Relaxed structures: P63mc InN(10-10) on Pnma MoO3(100)

2 cells of InN(10-10) on 3 of MoO3(100), with [1-210] along [010]; the film is strained by +4.1% and +2.3% in the plane and −2.8% along its normal. The learned potential PET-MAD placed the film on the substrate, for up to three pairs of terminations. DFT then relaxed up to 6 Å on each side of the interface, with the rest of the substrate held and the rest of the film rigid, and the same atoms of each slab alone.

The interface (32 In, 18 Mo, 32 N and 54 O atoms), relaxed in r2SCAN+rVV10:
136
Lattice="3.6869 0 0 0 11.7044 0 0 0 57.6" pbc="T T F"
O 0.919 0.112 6.991
O 0.919 4.014 6.991
O 0.919 7.915 6.991
Mo 0.919 0.282 8.647
Mo 0.919 4.184 8.647
Mo 0.919 8.085 8.647
O 0.918 2.015 8.864
O 0.918 5.917 8.864
O 0.918 9.818 8.864
O 2.762 3.886 9.188
O 2.762 7.787 9.188
O 2.762 11.689 9.188
O 0.917 0.001 11.025
O 0.917 3.903 11.025
O 0.917 7.804 11.025
O 2.76 1.88 11.325
O 2.76 5.781 11.325
O 2.76 9.682 11.325
Mo 2.764 3.609 11.553
Mo 2.764 7.511 11.553
Mo 2.764 11.412 11.553
O 2.765 3.767 13.218
O 2.765 7.669 13.218
O 2.765 11.57 13.218
O 0.922 1.817 13.812
O 0.922 5.718 13.812
O 0.922 9.62 13.812
Mo 0.922 1.651 15.478
Mo 0.922 5.553 15.478
Mo 0.922 9.454 15.478
O 0.922 3.819 15.701
O 0.922 7.721 15.701
O 0.922 11.622 15.701
O 2.765 1.95 16.009
O 2.765 5.852 16.009
O 2.765 9.753 16.009
O 0.922 1.951 17.829
O 0.922 5.852 17.829
O 0.922 9.754 17.829
O 2.765 0.082 18.137
O 2.765 3.984 18.137
O 2.765 7.885 18.137
Mo 2.765 2.25 18.36
Mo 2.765 6.152 18.36
Mo 2.765 10.053 18.36
O 2.765 2.085 20.026
O 2.765 5.986 20.026
O 2.765 9.888 20.026
O 0.922 0.134 20.62
O 0.922 4.035 20.62
O 0.922 7.937 20.62
Mo 0.919 0.315 22.279
Mo 0.923 4.188 22.287
Mo 0.922 8.098 22.281
O 0.92 2.051 22.507
O 0.922 5.92 22.506
O 0.92 9.826 22.493
O 2.762 0.04 22.778
O 2.765 7.779 22.828
O 2.767 3.929 22.877
O 0.922 7.74 24.592
O 0.915 11.698 24.6
O 0.925 3.881 24.703
O 2.764 9.696 24.728
O 2.765 1.904 25.071
Mo 2.767 7.625 25.123
Mo 2.757 11.429 25.127
Mo 2.776 3.679 25.239
O 2.766 5.829 25.175
O 2.767 8.081 26.775
O 2.738 11.295 26.799
O 2.786 3.755 26.959
In 2.848 8.659 29.009
In 2.85 2.926 29.061
N 2.86 0.853 29.187
N 2.857 6.583 29.193
N 1.005 9.527 29.729
In 1.016 0.022 29.776
N 1.007 3.68 29.84
In 1.013 5.845 29.847
In 1.007 8.76 31.84
N 1.01 0.687 31.909
In 1.007 2.875 31.88
N 1.009 6.575 31.941
N 2.851 3.632 32.777
In 2.852 5.835 32.796
N 2.851 9.484 32.758
In 2.853 11.684 32.788
N 2.851 0.706 34.842
In 2.852 2.907 34.822
N 2.851 6.558 34.842
In 2.852 8.76 34.822
N 1.009 3.63 35.754
In 1.007 5.833 35.774
N 1.009 9.482 35.754
In 1.007 11.685 35.774
N 1.008 0.706 37.821
In 1.008 2.907 37.801
N 1.008 6.558 37.821
In 1.008 8.76 37.801
N 2.852 3.63 38.733
N 2.852 9.482 38.733
In 2.851 5.833 38.753
In 2.851 11.685 38.753
N 2.851 0.706 40.8
In 2.852 2.907 40.78
N 2.851 6.558 40.8
In 2.852 8.76 40.78
N 1.009 3.63 41.712
In 1.007 5.833 41.732
N 1.009 9.482 41.712
In 1.007 11.685 41.732
N 1.008 0.706 43.779
In 1.008 2.907 43.759
N 1.008 6.558 43.779
In 1.008 8.76 43.759
N 2.852 3.63 44.691
In 2.851 5.833 44.711
N 2.852 9.482 44.691
In 2.851 11.685 44.711
In 2.854 2.923 46.749
In 2.854 8.775 46.749
N 2.852 0.714 46.766
N 2.852 6.566 46.766
In 1.009 5.816 47.626
In 1.009 11.669 47.626
N 1.011 3.631 47.658
N 1.011 9.483 47.658
N 1.011 0.744 49.743
N 1.011 6.596 49.743
In 1.013 2.94 49.783
In 1.013 8.792 49.783
In 2.854 5.691 50.355
In 2.854 11.543 50.355
N 2.857 3.657 50.553
N 2.857 9.509 50.553

The strained slab of P63mc InN(10-10) alone (32 In and 32 N atoms), relaxed in r2SCAN+rVV10:
64
Lattice="3.6869 0 0 0 11.7044 0 0 0 35.84" pbc="T T F"
N 2.852 0.673 7.13
N 2.852 6.525 7.13
In 2.852 2.712 7.33
In 2.852 8.564 7.33
In 1.009 5.813 7.901
In 1.009 11.665 7.901
N 1.009 3.62 7.954
N 1.008 9.472 7.954
N 1.009 0.662 10.03
N 1.009 6.514 10.03
In 1.009 2.846 10.058
In 1.009 8.698 10.057
N 2.852 3.602 10.927
In 2.852 5.809 10.935
N 2.852 9.454 10.927
In 2.852 11.662 10.935
N 2.852 0.663 12.998
In 2.853 2.865 12.977
N 2.852 6.516 12.998
In 2.853 8.717 12.977
N 1.01 3.588 13.91
In 1.008 5.791 13.93
N 1.01 9.44 13.91
In 1.008 11.643 13.93
N 1.009 0.663 15.976
In 1.009 2.865 15.956
N 1.009 6.516 15.976
In 1.009 8.717 15.956
N 2.853 3.588 16.889
In 2.852 5.791 16.909
N 2.853 9.44 16.889
In 2.852 11.643 16.909
In 2.853 2.865 18.936
In 2.853 8.717 18.936
N 2.852 0.663 18.956
N 2.852 6.516 18.956
N 1.01 3.588 19.868
In 1.008 5.791 19.888
N 1.01 9.44 19.868
In 1.008 11.643 19.888
N 1.009 0.663 21.935
In 1.009 2.865 21.915
N 1.009 6.516 21.935
In 1.009 8.717 21.915
N 2.853 3.588 22.847
N 2.853 9.44 22.847
In 2.852 5.791 22.867
In 2.852 11.643 22.867
N 2.853 0.672 24.922
In 2.855 2.881 24.905
N 2.853 6.524 24.922
In 2.855 8.733 24.905
N 1.012 3.589 25.814
In 1.01 5.774 25.781
N 1.012 9.441 25.814
In 1.01 11.626 25.781
N 1.012 0.702 27.899
In 1.014 2.898 27.939
N 1.012 6.554 27.899
In 1.014 8.75 27.939
In 2.855 5.649 28.511
In 2.855 11.501 28.511
N 2.858 3.615 28.709
N 2.858 9.467 28.709
